Relaxed structures: Fm-3m SrF2(110) on P63/mmc MgMoN2(10-12)

3 cells of SrF2(110) on 2 of MgMoN2(10-12), with [001] along [1-210]; the film is strained by +0.7% and −4.9% in the plane and +2.1% along its normal. The learned potential PET-MAD placed the film on the substrate, for up to three pairs of terminations. DFT then relaxed up to 6 Å on each side of the interface, with the rest of the substrate held and the rest of the film rigid, and the same atoms of each slab alone.

The interface (54 F, 40 Mg, 40 Mo, 80 N and 27 Sr atoms), relaxed in r2SCAN+rVV10:
241
Lattice="5.8126 0 0 0 11.6483 0 0 0 56" pbc="T T F"
N 1.452 8.853 7.463
N 4.358 8.853 7.463
N 0 0.19 8.442
N 2.906 0.19 8.442
Mg 0 7.703 8.528
Mg 2.906 7.703 8.528
Mo 1.456 10.308 8.453
Mo 4.362 10.308 8.453
Mg 1.454 1.771 8.614
Mg 4.36 1.771 8.614
N 0.001 3.385 8.806
N 2.908 3.385 8.806
Mo 1.46 4.795 9.227
Mo 4.366 4.795 9.227
N 0 9.605 9.779
N 2.907 9.605 9.779
N 1.455 6.783 9.933
N 4.362 6.783 9.933
Mo 0.002 11.52 10.672
Mo 2.908 11.52 10.672
N 1.455 1.378 10.804
N 4.362 1.378 10.804
Mg 0.003 2.894 10.97
Mg 2.909 2.894 10.97
Mg 1.454 8.72 10.988
Mg 4.361 8.72 10.988
N 1.455 4.501 11.158
N 4.361 4.501 11.158
Mo 0.002 6.049 11.331
Mo 2.908 6.049 11.331
N 1.453 10.711 11.955
N 4.359 10.711 11.955
N 0.001 7.923 12.311
N 2.908 7.923 12.311
Mo 1.453 0.941 12.87
Mo 4.359 0.941 12.87
N 0 2.469 13.06
N 2.906 2.469 13.06
Mg 1.453 4.035 13.24
Mg 4.359 4.035 13.24
Mg 0 9.859 13.24
Mg 2.906 9.859 13.24
N 0 5.6 13.42
N 2.906 5.6 13.42
Mo 1.453 7.128 13.618
Mo 4.359 7.128 13.618
N 0 0.138 14.177
N 2.906 0.138 14.177
N 1.453 9.018 14.573
N 4.359 9.018 14.573
Mo 0 2.029 15.132
Mo 2.906 2.029 15.132
N 1.453 3.557 15.33
N 4.359 3.557 15.33
Mg 0 5.122 15.51
Mg 2.906 5.122 15.51
Mg 1.453 10.946 15.51
Mg 4.359 10.946 15.51
N 1.453 6.688 15.69
N 4.359 6.688 15.69
Mo 0 8.216 15.888
Mo 2.906 8.216 15.888
N 1.453 1.226 16.447
N 4.359 1.226 16.447
N 0 10.106 16.843
N 2.906 10.106 16.843
Mo 1.453 3.116 17.401
Mo 4.359 3.116 17.401
N 0 4.644 17.599
N 2.906 4.644 17.599
Mg 0 0.386 17.78
Mg 2.906 0.386 17.78
Mg 1.453 6.21 17.78
Mg 4.359 6.21 17.78
N 0 7.775 17.96
N 2.906 7.775 17.96
Mo 1.453 9.303 18.158
Mo 4.359 9.303 18.158
N 0 2.314 18.716
N 2.906 2.314 18.716
N 1.453 11.194 19.113
N 4.359 11.194 19.113
Mo 0 4.204 19.671
Mo 2.906 4.204 19.671
N 1.453 5.732 19.869
N 4.359 5.732 19.869
Mg 1.453 1.473 20.049
Mg 4.359 1.473 20.049
Mg 0 7.298 20.049
Mg 2.906 7.298 20.049
N 1.453 8.863 20.23
N 4.359 8.863 20.23
Mo 0 10.391 20.428
Mo 2.906 10.391 20.428
N 1.453 3.401 20.986
N 4.359 3.401 20.986
N 0 0.633 21.382
N 2.906 0.633 21.382
Mo 1.453 5.292 21.941
Mo 4.359 5.292 21.941
N 0 6.82 22.139
N 2.906 6.82 22.139
Mg 0 2.561 22.319
Mg 2.906 2.561 22.319
Mg 1.453 8.385 22.319
Mg 4.359 8.385 22.319
N 0 9.951 22.499
N 2.906 9.951 22.499
Mo 1.453 11.479 22.697
Mo 4.359 11.479 22.697
N 0 4.489 23.256
N 2.906 4.489 23.256
N 1.453 1.721 23.652
N 4.359 1.721 23.652
Mo 0 6.38 24.211
Mo 2.906 6.38 24.211
N 1.453 7.908 24.409
N 4.359 7.908 24.409
Mg 1.453 3.649 24.589
Mg 4.359 3.649 24.589
Mg 0 9.473 24.589
Mg 2.906 9.473 24.589
N 1.453 11.041 24.767
N 4.359 11.04 24.768
Mo 2.91 0.913 24.962
Mo 5.808 0.914 24.964
N 1.451 5.587 25.518
N 4.356 5.586 25.522
N 2.912 2.785 25.907
N 5.804 2.79 25.904
Mo 1.454 7.461 26.482
Mo 4.354 7.473 26.486
N 2.904 9.028 26.681
N 5.812 9.02 26.663
Mg 2.888 4.763 26.846
Mg 5.81 4.771 26.848
Mg 1.456 10.633 26.896
Mg 4.356 10.616 26.94
N 2.918 0.485 27.054
N 5.802 0.478 27.052
Mo 1.448 1.972 27.201
Mo 4.365 1.991 27.23
N 0.001 6.727 27.84
N 2.883 6.696 27.866
N 1.425 3.898 28.074
N 4.355 3.901 28.108
Mo 2.853 8.622 28.639
Mo 0.032 8.672 28.601
N 1.458 10.049 29.013
Mg 4.346 5.777 29.093
N 4.364 10.045 29.147
N 1.456 1.615 29.28
Mg 2.884 0.043 29.421
N 4.376 1.743 29.44
Mo 2.832 3.208 29.363
Mg 1.462 5.99 29.449
Mg 0.021 0.046 29.488
Mo 0.087 3.238 29.455
N 5.761 4.895 30.282
N 2.874 4.637 30.442
F 3.171 7.595 30.716
F 5.705 11.431 31.548
F 2.82 11.482 31.472
F 0.567 2.712 31.618
Sr 4.221 9.507 31.785
F 5.761 7.686 31.954
Sr 4.23 1.757 32.101
Sr 4.314 5.706 32.142
F 3.888 3.71 33.355
F 2.707 9.431 33.721
Sr 1.222 11.385 33.788
F 2.683 1.533 33.944
Sr 1.343 3.638 33.867
F 2.67 5.902 33.906
F 5.443 9.586 33.929
F 5.637 1.622 34.046
F 5.721 5.614 34.084
Sr 1.121 7.647 34.072
Sr 4.112 1.717 35.996
F 2.581 3.645 36.005
F 5.624 3.636 36.01
Sr 4.092 5.543 35.987
F 2.588 7.578 36.047
F 5.53 7.565 36.036
Sr 4.074 9.508 36.037
F 2.565 11.374 35.957
F 5.593 11.391 36.01
F 2.667 1.702 38.084
F 5.49 1.701 38.084
Sr 1.172 3.643 38.085
F 2.667 5.585 38.084
F 5.49 5.584 38.084
Sr 1.172 7.526 38.085
F 2.667 9.468 38.084
F 5.49 9.467 38.084
Sr 1.172 11.409 38.085
Sr 4.079 1.702 40.168
F 2.583 3.643 40.168
F 5.573 3.644 40.168
Sr 4.079 5.585 40.168
F 2.583 7.525 40.168
F 5.573 7.526 40.168
Sr 4.079 9.467 40.168
F 2.583 11.408 40.168
F 5.573 11.409 40.168
F 2.667 1.702 42.251
F 5.49 1.701 42.251
Sr 1.172 3.643 42.252
F 2.667 5.585 42.251
F 5.49 5.584 42.251
Sr 1.172 7.526 42.252
F 2.667 9.468 42.251
F 5.49 9.467 42.251
Sr 1.172 11.409 42.252
Sr 4.079 1.702 44.312
F 2.58 3.642 44.346
F 5.581 3.642 44.345
Sr 4.079 5.585 44.312
F 2.58 7.525 44.346
F 5.581 7.525 44.345
Sr 4.079 9.468 44.312
F 2.58 11.408 44.346
F 5.581 11.408 44.345
F 2.667 1.7 46.389
F 5.488 1.7 46.387
F 2.667 5.582 46.389
F 5.488 5.583 46.387
F 2.667 9.465 46.389
F 5.488 9.465 46.387
Sr 1.172 3.641 46.48
Sr 1.172 7.524 46.48
Sr 1.172 11.407 46.48
Sr 4.079 1.698 48.347
Sr 4.079 5.581 48.347
Sr 4.079 9.464 48.347
F 2.671 3.639 48.498
F 5.49 3.64 48.495
F 2.671 7.522 48.498
F 5.49 7.522 48.495
F 2.671 11.405 48.498
F 5.49 11.405 48.495

The strained slab of Fm-3m SrF2(110) alone (54 F and 27 Sr atoms), relaxed in r2SCAN+rVV10:
81
Lattice="5.8126 0 0 0 11.6483 0 0 0 30.24" pbc="T T F"
F 2.627 3.584 6.791
F 5.445 3.585 6.79
F 2.627 7.467 6.791
F 5.445 7.467 6.79
F 2.627 11.35 6.791
F 5.445 11.35 6.79
Sr 4.036 1.643 6.943
Sr 4.036 5.526 6.943
Sr 4.036 9.409 6.943
Sr 1.129 3.586 8.805
Sr 1.129 7.469 8.805
Sr 1.129 11.352 8.805
F 2.624 1.645 8.899
F 5.447 1.645 8.899
F 2.624 5.527 8.899
F 5.447 5.527 8.899
F 2.624 9.41 8.899
F 5.447 9.41 8.899
F 2.535 3.587 10.944
F 5.536 3.587 10.945
F 2.535 7.47 10.944
F 5.536 7.47 10.945
F 2.535 11.353 10.944
F 5.536 11.353 10.945
Sr 4.035 1.646 10.975
Sr 4.035 5.529 10.975
Sr 4.035 9.412 10.975
F 2.623 1.647 13.036
F 5.446 1.646 13.037
Sr 1.128 3.588 13.037
F 2.623 5.53 13.036
F 5.446 5.529 13.037
Sr 1.128 7.471 13.037
F 2.623 9.413 13.036
F 5.446 9.412 13.037
Sr 1.128 11.354 13.037
Sr 4.035 1.647 15.12
F 2.539 3.587 15.12
F 5.529 3.588 15.12
Sr 4.035 5.53 15.12
F 2.539 7.47 15.12
F 5.529 7.471 15.12
Sr 4.035 9.412 15.12
F 2.539 11.353 15.12
F 5.529 11.354 15.12
F 2.623 1.647 17.203
F 5.446 1.646 17.203
Sr 1.128 3.588 17.204
F 2.623 5.53 17.203
F 5.446 5.529 17.203
Sr 1.128 7.471 17.204
F 2.623 9.413 17.203
F 5.446 9.412 17.203
Sr 1.128 11.354 17.204
Sr 4.035 1.647 19.264
F 2.536 3.587 19.298
F 5.537 3.587 19.297
Sr 4.035 5.53 19.264
F 2.536 7.47 19.298
F 5.537 7.47 19.297
Sr 4.035 9.412 19.264
F 2.536 11.353 19.298
F 5.537 11.353 19.297
F 2.623 1.645 21.341
F 5.444 1.645 21.339
F 2.623 5.527 21.341
F 5.444 5.527 21.339
F 2.623 9.41 21.341
F 5.444 9.41 21.339
Sr 1.128 3.586 21.433
Sr 1.128 7.469 21.433
Sr 1.128 11.352 21.433
Sr 4.035 1.643 23.299
Sr 4.035 5.526 23.299
Sr 4.035 9.409 23.299
F 2.627 3.584 23.45
F 5.446 3.585 23.447
F 2.627 7.467 23.45
F 5.446 7.467 23.447
F 2.627 11.349 23.45
F 5.446 11.35 23.447
